Relaxed structures: Pm-3m MgAu(111) on P4/nmm PrSF(001)

5 cells of MgAu(111) on 6 of PrSF(001), with [1-21] along [100]; the film is strained by +3.6% and −0.3% in the plane and −0.6% along its normal. The learned potential PET-MAD placed the film on the substrate, for up to three pairs of terminations. DFT then relaxed up to 6 Å on each side of the interface, with the rest of the substrate held and the rest of the film rigid, and the same atoms of each slab alone.

The interface (35 Au, 36 F, 35 Mg, 36 Pr and 36 S atoms), relaxed in r2SCAN+rVV10:
178
Lattice="-7.9439 0 0 -3.9719 -11.9158 0 0 0 46.08" pbc="T T F"
S -9.925 -7.944 6.5
S -5.953 -7.944 6.5
S -5.953 -3.972 6.5
S -1.981 -3.972 6.5
S -5.953 0 6.5
S -1.981 0 6.5
Pr -7.938 -9.935 7.43
Pr -3.966 -9.935 7.43
Pr -7.938 -5.963 7.43
Pr -3.966 -5.963 7.43
Pr -7.938 -1.992 7.43
Pr -3.967 -1.992 7.43
F -9.927 -9.934 9.073
F -5.955 -9.934 9.073
F -7.937 -7.948 9.075
F -3.966 -7.948 9.075
F -9.927 -5.962 9.073
F -5.955 -5.962 9.073
F -7.937 -3.976 9.075
F -3.966 -3.976 9.075
F -5.955 -1.99 9.073
F -1.983 -1.99 9.073
F -7.937 -0.004 9.075
F -3.966 -0.004 9.075
Pr -9.929 -7.946 10.7
Pr -5.957 -7.946 10.7
Pr -5.957 -3.974 10.7
Pr -1.985 -3.974 10.7
Pr -5.957 -0.002 10.7
Pr -1.985 -0.002 10.7
S -7.944 -9.93 11.569
S -3.972 -9.93 11.569
S -7.944 -5.958 11.569
S -3.972 -5.958 11.569
S -7.944 -1.986 11.569
S -3.972 -1.986 11.569
S -9.93 -7.944 13.642
S -5.958 -7.944 13.642
S -5.958 -3.972 13.642
S -1.986 -3.972 13.642
S -5.958 0 13.642
S -1.986 0 13.642
Pr -7.944 -9.93 14.488
Pr -3.972 -9.93 14.488
Pr -7.944 -5.958 14.488
Pr -3.972 -5.958 14.488
Pr -7.944 -1.986 14.488
Pr -3.972 -1.986 14.488
F -9.93 -9.93 16.07
F -5.958 -9.93 16.07
F -7.944 -7.944 16.07
F -3.972 -7.944 16.07
F -5.958 -5.958 16.07
F -1.986 -5.958 16.07
F -7.944 -3.972 16.07
F -3.972 -3.972 16.07
F -5.958 -1.986 16.07
F -1.986 -1.986 16.07
F -3.972 0 16.07
F 0 0 16.07
Pr -9.93 -7.944 17.651
Pr -5.958 -7.944 17.651
Pr -5.958 -3.972 17.651
Pr -1.986 -3.972 17.651
Pr -5.958 0 17.651
Pr -1.986 0 17.651
S -7.944 -9.93 18.497
S -3.972 -9.93 18.497
S -7.944 -5.958 18.497
S -3.972 -5.958 18.497
S -7.944 -1.986 18.497
S -3.972 -1.986 18.497
S -9.93 -7.944 20.571
S -5.958 -7.944 20.571
S -5.958 -3.972 20.571
S -1.986 -3.972 20.571
S -5.958 0 20.571
S -1.986 0 20.571
Pr -7.945 -9.934 21.381
Pr -3.976 -9.925 21.382
Pr -7.952 -5.964 21.37
Pr -3.967 -5.959 21.366
Pr -7.953 -1.98 21.369
Pr -3.965 -1.986 21.365
F -5.96 -5.971 23.021
F -1.993 -5.969 23.039
F -7.953 -3.974 23.018
F -3.97 -3.973 22.995
F -5.958 -1.974 23.018
F -1.991 -1.975 23.039
F -3.98 -11.882 23.058
F -9.937 -9.928 23.055
F -5.968 -9.931 23.059
F -7.952 -7.981 23.061
F -3.975 -7.91 23.057
F -3.974 -0.035 23.056
Pr -5.949 -3.972 24.483
Pr -9.94 -7.939 24.599
Pr -5.957 -7.927 24.568
Pr -1.996 -3.972 24.567
Pr -5.956 -0.018 24.553
Pr -1.997 -0.007 24.61
S -7.966 -10.012 25.543
S -3.987 -9.854 25.534
S -7.945 -5.973 25.456
S -7.939 -1.973 25.451
S -3.989 -5.849 25.582
S -3.985 -2.094 25.582
Mg -4.095 -3.982 27.673
Mg -8.149 -11.014 27.834
Mg -4.184 -8.883 27.828
Mg -8.174 -1.651 27.847
Mg -8.172 -6.331 27.85
Au -5.506 -6.471 28.637
Au -5.53 -11.247 28.662
Au -9.506 -8.661 28.676
Au -1.548 -3.991 28.686
Au -5.504 -1.546 28.658
Mg -10.775 -11.144 29.543
Mg -6.809 -8.735 29.548
Mg -2.863 -6.362 29.549
Mg -6.768 -3.986 29.489
Mg -2.861 -1.597 29.557
Au -4.139 -3.979 30.468
Au -8.113 -11.098 30.57
Au -4.14 -8.768 30.563
Au -8.15 -6.32 30.579
Au -8.142 -1.627 30.575
Mg -5.444 -6.339 31.441
Mg -5.438 -1.586 31.449
Mg -5.435 -11.116 31.463
Mg -9.405 -8.72 31.466
Mg -1.484 -3.958 31.477
Au -10.702 -11.106 32.348
Au -6.727 -8.711 32.349
Au -6.735 -3.956 32.31
Au -2.78 -6.335 32.382
Au -2.777 -1.56 32.384
Mg -8.051 -11.09 33.33
Mg -4.079 -8.707 33.33
Mg -8.051 -6.324 33.33
Mg -4.079 -3.941 33.33
Mg -8.051 -1.557 33.33
Au -5.403 -11.09 34.263
Au -9.375 -8.707 34.263
Au -5.403 -6.324 34.263
Au -1.431 -3.941 34.263
Au -5.403 -1.557 34.263
Mg -10.661 -11.089 35.235
Mg -6.689 -8.706 35.235
Mg -2.717 -6.323 35.235
Mg -6.689 -3.94 35.235
Mg -2.717 -1.557 35.235
Au -7.988 -11.091 36.121
Au -4.016 -8.708 36.121
Au -7.988 -6.325 36.121
Au -4.016 -3.942 36.121
Au -7.988 -1.558 36.121
Mg -5.315 -11.088 36.977
Mg -9.287 -8.705 36.977
Mg -5.315 -6.322 36.977
Mg -1.343 -3.939 36.977
Mg -5.315 -1.556 36.977
Au -10.563 -11.087 38.128
Au -6.591 -8.704 38.128
Au -2.619 -6.321 38.128
Au -6.591 -3.938 38.128
Au -2.619 -1.555 38.128
Mg -7.91 -11.087 38.96
Mg -3.938 -8.704 38.96
Mg -7.91 -6.321 38.96
Mg -3.938 -3.937 38.96
Mg -7.91 -1.554 38.96
Au -5.238 -11.09 39.556
Au -9.21 -8.707 39.556
Au -5.238 -6.324 39.556
Au -9.21 -3.94 39.556
Au -5.238 -1.557 39.556

The strained slab of Pm-3m MgAu(111) alone (35 Au and 35 Mg atoms), relaxed in r2SCAN+rVV10:
70
Lattice="-7.9439 0 0 -3.9719 -11.9158 0 0 0 25.6" pbc="T T F"
Mg -8.173 -11.15 6.961
Mg -4.204 -8.768 6.961
Mg -8.174 -6.386 6.961
Mg -4.202 -4.001 6.961
Mg -8.175 -1.619 6.961
Au -5.5 -11.169 7.729
Au -9.472 -8.786 7.729
Au -5.5 -6.402 7.729
Au -1.528 -4.02 7.729
Au -5.5 -1.636 7.729
Mg -10.784 -11.149 8.619
Mg -6.813 -8.766 8.621
Mg -2.84 -6.384 8.619
Mg -6.812 -3.999 8.62
Mg -2.84 -1.618 8.62
Au -8.11 -11.144 9.685
Au -4.137 -8.76 9.685
Au -8.11 -6.374 9.686
Au -4.138 -3.996 9.685
Au -8.11 -1.608 9.686
Mg -5.438 -11.133 10.546
Mg -9.409 -8.751 10.546
Mg -5.438 -6.369 10.546
Mg -1.466 -3.983 10.546
Mg -5.438 -1.603 10.546
Au -10.722 -11.12 11.456
Au -6.75 -8.736 11.458
Au -2.778 -6.352 11.456
Au -6.75 -3.971 11.456
Au -2.778 -1.585 11.457
Mg -8.037 -11.137 12.431
Mg -4.065 -8.754 12.431
Mg -8.037 -6.37 12.431
Mg -4.065 -3.987 12.431
Mg -8.037 -1.604 12.431
Au -5.389 -11.137 13.365
Au -9.361 -8.754 13.365
Au -5.389 -6.37 13.365
Au -1.417 -3.987 13.365
Au -5.389 -1.604 13.365
Mg -10.647 -11.136 14.337
Mg -6.675 -8.753 14.337
Mg -2.704 -6.37 14.337
Mg -6.675 -3.987 14.337
Mg -2.704 -1.603 14.337
Au -7.974 -11.138 15.223
Au -4.002 -8.755 15.223
Au -7.974 -6.371 15.223
Au -4.002 -3.988 15.223
Au -7.974 -1.605 15.223
Mg -5.302 -11.135 16.079
Mg -9.274 -8.752 16.079
Mg -5.302 -6.369 16.079
Mg -1.33 -3.986 16.079
Mg -5.302 -1.603 16.079
Au -10.549 -11.134 17.23
Au -6.577 -8.751 17.23
Au -2.605 -6.367 17.23
Au -6.577 -3.984 17.23
Au -2.605 -1.601 17.23
Mg -7.897 -11.133 18.062
Mg -3.925 -8.75 18.062
Mg -7.897 -6.367 18.062
Mg -3.925 -3.984 18.062
Mg -7.897 -1.601 18.062
Au -5.225 -11.136 18.657
Au -9.197 -8.753 18.657
Au -5.225 -6.37 18.657
Au -9.197 -3.987 18.657
Au -5.225 -1.604 18.657

The interface (35 Au, 36 F, 35 Mg, 36 Pr and 36 S atoms), relaxed in r2SCAN+rVV10:
178
Lattice="-7.9439 0 0 -3.9719 -11.9158 0 0 0 46.08" pbc="T T F"
S -9.925 -7.944 6.545
S -5.953 -7.944 6.545
S -5.953 -3.972 6.545
S -1.981 -3.972 6.545
S -5.953 0 6.545
S -1.981 0 6.545
Pr -7.938 -9.935 7.475
Pr -3.966 -9.935 7.475
Pr -7.938 -5.963 7.475
Pr -3.966 -5.963 7.475
Pr -7.938 -1.992 7.475
Pr -3.967 -1.992 7.475
F -9.927 -9.934 9.118
F -5.955 -9.934 9.118
F -7.937 -7.948 9.12
F -3.966 -7.948 9.12
F -9.927 -5.962 9.118
F -5.955 -5.962 9.118
F -7.937 -3.976 9.12
F -3.966 -3.976 9.12
F -5.955 -1.99 9.118
F -1.983 -1.99 9.118
F -7.937 -0.004 9.12
F -3.966 -0.004 9.12
Pr -9.929 -7.946 10.746
Pr -5.957 -7.946 10.746
Pr -5.957 -3.974 10.746
Pr -1.985 -3.974 10.746
Pr -5.957 -0.002 10.746
Pr -1.985 -0.002 10.746
S -7.944 -9.93 11.614
S -3.972 -9.93 11.614
S -7.944 -5.958 11.614
S -3.972 -5.958 11.614
S -7.944 -1.986 11.614
S -3.972 -1.986 11.614
S -9.93 -7.944 13.688
S -5.958 -7.944 13.688
S -5.958 -3.972 13.688
S -1.986 -3.972 13.688
S -5.958 0 13.688
S -1.986 0 13.688
Pr -7.944 -9.93 14.534
Pr -3.972 -9.93 14.534
Pr -7.944 -5.958 14.534
Pr -3.972 -5.958 14.534
Pr -7.944 -1.986 14.534
Pr -3.972 -1.986 14.534
F -9.93 -9.93 16.115
F -5.958 -9.93 16.115
F -7.944 -7.944 16.115
F -3.972 -7.944 16.115
F -5.958 -5.958 16.115
F -1.986 -5.958 16.115
F -7.944 -3.972 16.115
F -3.972 -3.972 16.115
F -5.958 -1.986 16.115
F -1.986 -1.986 16.115
F -3.972 0 16.115
F 0 0 16.115
Pr -9.93 -7.944 17.697
Pr -5.958 -7.944 17.697
Pr -5.958 -3.972 17.697
Pr -1.986 -3.972 17.697
Pr -5.958 0 17.697
Pr -1.986 0 17.697
S -7.944 -9.93 18.543
S -3.972 -9.93 18.543
S -7.944 -5.958 18.543
S -3.972 -5.958 18.543
S -7.944 -1.986 18.543
S -3.972 -1.986 18.543
S -9.93 -7.944 20.616
S -5.958 -7.944 20.616
S -5.958 -3.972 20.616
S -1.986 -3.972 20.616
S -5.958 0 20.616
S -1.986 0 20.616
Pr -7.943 -9.928 21.443
Pr -3.97 -9.926 21.436
Pr -7.943 -5.96 21.446
Pr -3.971 -5.956 21.445
Pr -7.942 -1.991 21.437
Pr -3.971 -1.989 21.443
F -3.962 -0.002 23.05
F -9.941 -9.925 23.081
F -5.934 -9.926 23.061
F -7.936 -7.931 23.073
F -3.978 -7.924 23.099
F -9.926 -5.956 23.102
F -5.949 -5.96 23.098
F -7.948 -3.994 23.098
F -3.966 -3.986 23.079
F -5.967 -1.994 23.081
F -1.965 -1.992 23.065
F -0.009 -0.002 23.076
Pr -5.965 -7.955 24.642
Pr -9.939 -7.942 24.644
Pr -5.968 -3.978 24.645
Pr -5.969 -0.003 24.62
Pr -1.984 -0.001 24.603
Pr -1.994 -3.963 24.651
S -7.929 -9.953 25.469
S -3.961 -1.957 25.479
S -3.987 -9.93 25.561
S -7.929 -6.007 25.604
S -3.966 -5.913 25.616
S -7.955 -1.995 25.557
Au -6.898 -9.48 27.738
Au -2.847 -7.304 27.706
Au -6.843 -4.676 27.73
Au -2.919 -2.524 27.721
Au -6.743 -0.03 27.738
Mg -4.205 -9.623 28.144
Mg -8.183 -2.339 28.141
Mg -8.165 -7.063 28.207
Mg -4.193 -4.91 28.204
Mg -4.159 -0.025 28.37
Au -5.514 -7.265 29.173
Au -9.496 -4.704 29.186
Au -1.51 -0.029 29.15
Au -9.498 -9.49 29.279
Au -5.519 -2.477 29.258
Mg -10.726 -11.911 30.334
Mg -6.778 -9.569 30.318
Mg -2.792 -7.091 30.308
Mg -6.774 -4.827 30.32
Mg -2.801 -2.359 30.309
Au -4.089 -9.512 31.094
Au -8.064 -2.397 31.089
Au -8.054 -7.174 31.164
Au -4.075 -4.749 31.158
Au -4.061 -0.011 31.226
Mg -5.364 -11.911 32.075
Mg -9.372 -9.523 32.096
Mg -5.385 -7.145 32.075
Mg -9.353 -4.755 32.076
Mg -5.403 -2.381 32.09
Au -10.651 -11.892 33.043
Au -6.679 -9.508 33.043
Au -2.707 -7.125 33.043
Au -6.679 -4.742 33.043
Au -2.707 -2.359 33.043
Mg -8.003 -11.892 33.976
Mg -4.031 -9.508 33.976
Mg -8.003 -7.125 33.976
Mg -4.031 -4.742 33.976
Mg -8.003 -2.359 33.976
Au -5.324 -11.894 34.931
Au -9.296 -9.511 34.931
Au -5.324 -7.128 34.931
Au -9.296 -4.745 34.931
Au -5.324 -2.362 34.931
Mg -10.595 -11.893 35.86
Mg -6.623 -9.51 35.86
Mg -2.651 -7.127 35.86
Mg -6.623 -4.744 35.86
Mg -2.651 -2.361 35.86
Au -7.916 -11.894 36.713
Au -3.944 -9.511 36.713
Au -7.916 -7.128 36.713
Au -3.944 -4.745 36.713
Au -7.916 -2.362 36.713
Mg -5.257 -11.891 37.767
Mg -9.229 -9.508 37.767
Mg -5.257 -7.125 37.767
Mg -9.229 -4.742 37.767
Mg -5.257 -2.358 37.767
Au -10.538 -11.89 38.647
Au -6.566 -9.507 38.647
Au -2.594 -7.124 38.647
Au -6.566 -4.741 38.647
Au -2.594 -2.357 38.647
Mg -7.879 -11.89 39.466
Mg -3.907 -9.507 39.466
Mg -7.879 -7.124 39.466
Mg -3.907 -4.74 39.466
Mg -7.879 -2.357 39.466

The strained slab of Pm-3m MgAu(111) alone (35 Au and 35 Mg atoms), relaxed in r2SCAN+rVV10:
70
Lattice="-7.9439 0 0 -3.9719 -11.9158 0 0 0 25.6" pbc="T T F"
Au -6.776 -9.582 6.968
Au -2.805 -7.198 6.968
Au -6.778 -4.815 6.968
Au -2.806 -2.432 6.968
Au -6.777 -0.049 6.968
Mg -4.108 -9.57 7.461
Mg -8.082 -7.188 7.461
Mg -4.11 -4.804 7.461
Mg -8.082 -2.421 7.461
Mg -4.11 -0.037 7.462
Au -9.413 -9.563 8.353
Au -5.442 -7.18 8.351
Au -9.414 -4.797 8.353
Au -5.442 -2.414 8.352
Au -1.47 -0.03 8.351
Mg -6.709 -9.555 9.52
Mg -2.738 -7.171 9.52
Mg -6.71 -4.789 9.52
Mg -2.738 -2.404 9.519
Mg -6.71 -0.023 9.52
Au -4.038 -9.572 10.353
Au -8.011 -7.189 10.353
Au -4.039 -4.805 10.353
Au -8.011 -2.423 10.353
Au -4.039 -0.039 10.354
Mg -9.312 -9.562 11.258
Mg -5.34 -7.179 11.257
Mg -9.312 -4.797 11.257
Mg -5.34 -2.413 11.257
Mg -1.368 -0.03 11.257
Au -6.634 -9.555 12.231
Au -2.662 -7.172 12.231
Au -6.634 -4.788 12.231
Au -2.662 -2.405 12.231
Au -6.634 -0.022 12.231
Mg -3.986 -9.555 13.164
Mg -7.958 -7.172 13.164
Mg -3.986 -4.788 13.164
Mg -7.958 -2.405 13.164
Mg -3.986 -0.022 13.164
Au -9.251 -9.557 14.119
Au -5.279 -7.174 14.119
Au -9.251 -4.791 14.119
Au -5.279 -2.408 14.119
Au -1.307 -0.025 14.119
Mg -6.578 -9.556 15.048
Mg -2.606 -7.173 15.048
Mg -6.578 -4.79 15.048
Mg -2.606 -2.407 15.048
Mg -6.578 -0.024 15.048
Au -3.899 -9.557 15.901
Au -7.871 -7.174 15.901
Au -3.899 -4.791 15.901
Au -7.871 -2.408 15.901
Au -3.899 -0.025 15.901
Mg -9.184 -9.554 16.955
Mg -5.212 -7.171 16.955
Mg -9.184 -4.788 16.955
Mg -5.212 -2.405 16.955
Mg -1.24 -0.022 16.955
Au -6.521 -9.553 17.835
Au -2.549 -7.17 17.835
Au -6.521 -4.787 17.835
Au -2.549 -2.404 17.835
Au -6.521 -0.021 17.835
Mg -3.862 -9.553 18.654
Mg -7.834 -7.17 18.654
Mg -3.862 -4.787 18.654
Mg -7.834 -2.404 18.654
Mg -3.862 -0.02 18.654
